Relaxed structures from a DFT study of one impact of a neutral 25 eV Cl atom on bare Cu(111); incident along the normal, on a line that passes 0.71 Å from Cu at the top and 1.90 Å from Cu at the top

They can include metastable forms, forms that only their symmetry keeps from distorting, and reference structures, such as a clean host or a free molecule. Many lattices were held, and may come from another functional. Learned potentials proposed many of the starting structures, and made any amorphous part.

A slab after an impact (155 Cu atoms), relaxed in r2SCAN with the first 31 atoms held:
155
Lattice="13.0813 5.035 0 -10.9011 8.8113 0 0 0 22.2" pbc="T T F"
Cu 0.727 1.259 2
Cu -1.453 2.518 2
Cu 2.907 2.518 2
Cu -3.634 3.776 2
Cu 0.727 3.776 2
Cu 5.087 3.776 2
Cu 9.448 3.776 2
Cu -5.814 5.035 2
Cu -1.454 5.035 2
Cu 2.907 5.035 2
Cu 7.267 5.035 2
Cu 11.628 5.035 2
Cu -3.634 6.294 2
Cu 0.727 6.294 2
Cu 5.087 6.294 2
Cu 9.448 6.294 2
Cu -5.814 7.552 2
Cu -1.454 7.552 2
Cu 2.907 7.552 2
Cu 7.267 7.553 2
Cu -7.994 8.811 2
Cu -3.634 8.811 2
Cu 0.727 8.811 2
Cu 5.087 8.811 2
Cu -5.814 10.07 2
Cu -1.453 10.07 2
Cu 2.907 10.07 2
Cu -3.634 11.329 2
Cu 0.727 11.329 2
Cu 5.087 11.329 2
Cu 2.907 12.587 2
Cu -0.731 1.26 4.08
Cu -2.915 2.516 4.082
Cu 1.451 2.517 4.08
Cu 5.824 2.524 4.09
Cu -0.725 3.782 4.08
Cu 3.635 3.782 4.082
Cu 7.989 3.785 4.098
Cu -2.905 5.029 4.08
Cu 1.457 5.037 4.08
Cu 5.81 5.034 4.106
Cu 10.174 5.034 4.089
Cu -5.079 6.301 4.079
Cu -0.733 6.297 4.079
Cu 3.636 6.302 4.085
Cu 7.993 6.291 4.105
Cu -7.26 7.548 4.081
Cu 1.452 7.546 4.079
Cu 5.824 7.548 4.104
Cu -2.906 7.554 4.078
Cu -9.44 8.815 4.079
Cu -5.092 8.816 4.082
Cu -0.722 8.817 4.08
Cu 3.639 8.811 4.081
Cu 7.989 8.816 4.087
Cu -7.264 10.081 4.081
Cu -2.906 10.067 4.082
Cu 1.459 10.067 4.079
Cu 5.815 10.065 4.084
Cu -0.736 11.329 4.081
Cu 3.636 11.331 4.082
Cu 1.454 12.582 4.079
Cu 0.003 0.002 6.154
Cu 2.185 1.263 6.154
Cu 0.003 2.521 6.154
Cu 4.361 2.526 6.162
Cu -2.188 3.782 6.156
Cu 2.182 3.788 6.156
Cu 6.546 3.786 6.2
Cu -4.359 5.041 6.157
Cu -0.001 5.033 6.155
Cu 4.37 5.04 6.175
Cu 8.715 5.033 6.193
Cu -6.54 6.299 6.158
Cu -2.176 6.302 6.155
Cu 2.18 6.297 6.156
Cu 6.542 6.303 6.207
Cu 10.9 6.3 6.159
Cu 4.361 7.547 6.17
Cu -8.713 7.557 6.155
Cu -4.357 7.555 6.155
Cu 0.004 7.554 6.154
Cu 8.723 7.554 6.172
Cu -6.529 8.823 6.158
Cu -2.185 8.814 6.154
Cu 2.184 8.816 6.154
Cu 6.549 8.814 6.182
Cu -4.358 10.087 6.164
Cu 0.003 10.066 6.154
Cu 4.372 10.065 6.159
Cu -2.174 11.332 6.165
Cu 2.188 11.331 6.155
Cu -0.001 12.589 6.159
Cu 0.728 1.269 8.229
Cu -1.455 2.518 8.23
Cu 2.915 2.525 8.231
Cu -3.632 3.79 8.243
Cu 0.725 3.782 8.231
Cu -5.805 5.035 8.242
Cu -1.457 5.037 8.231
Cu 2.906 5.037 8.236
Cu 11.63 5.04 8.23
Cu -3.641 6.301 8.233
Cu 0.729 6.301 8.23
Cu 9.439 6.306 8.248
Cu -1.451 7.548 8.228
Cu 2.918 7.55 8.234
Cu -5.812 7.57 8.23
Cu -7.994 8.82 8.23
Cu -3.624 8.822 8.229
Cu 0.733 8.81 8.228
Cu 5.09 8.816 8.248
Cu -5.801 10.093 8.238
Cu -1.444 10.068 8.231
Cu 2.912 10.067 8.231
Cu 0.731 11.333 8.23
Cu 5.1 11.336 8.23
Cu 2.915 12.586 8.229
Cu 5.091 3.793 8.267
Cu 9.45 3.775 8.254
Cu 7.275 5.039 8.299
Cu 5.098 6.302 8.282
Cu 7.27 7.558 8.291
Cu -3.623 11.338 8.269
Cu -0.739 1.271 10.309
Cu -2.91 2.531 10.314
Cu 1.449 2.52 10.307
Cu -0.725 3.789 10.307
Cu 3.627 3.786 10.317
Cu -2.905 5.035 10.323
Cu 1.453 5.04 10.31
Cu 10.176 5.042 10.315
Cu -5.083 6.307 10.311
Cu -0.735 6.3 10.306
Cu 3.631 6.306 10.329
Cu 1.452 7.549 10.306
Cu -7.274 7.566 10.305
Cu -2.907 7.556 10.306
Cu -9.457 8.82 10.305
Cu -5.093 8.818 10.305
Cu -0.721 8.815 10.304
Cu 3.628 8.818 10.312
Cu -7.268 10.087 10.308
Cu -2.903 10.06 10.317
Cu 1.448 10.076 10.305
Cu 5.814 10.085 10.31
Cu -0.737 11.327 10.323
Cu 3.63 11.336 10.305
Cu 1.446 12.593 10.306
Cu 5.824 2.523 10.363
Cu 7.997 3.78 10.378
Cu 5.811 5.036 10.38
Cu 8.003 6.309 10.382
Cu 5.815 7.561 10.38
Cu 7.988 8.826 10.367
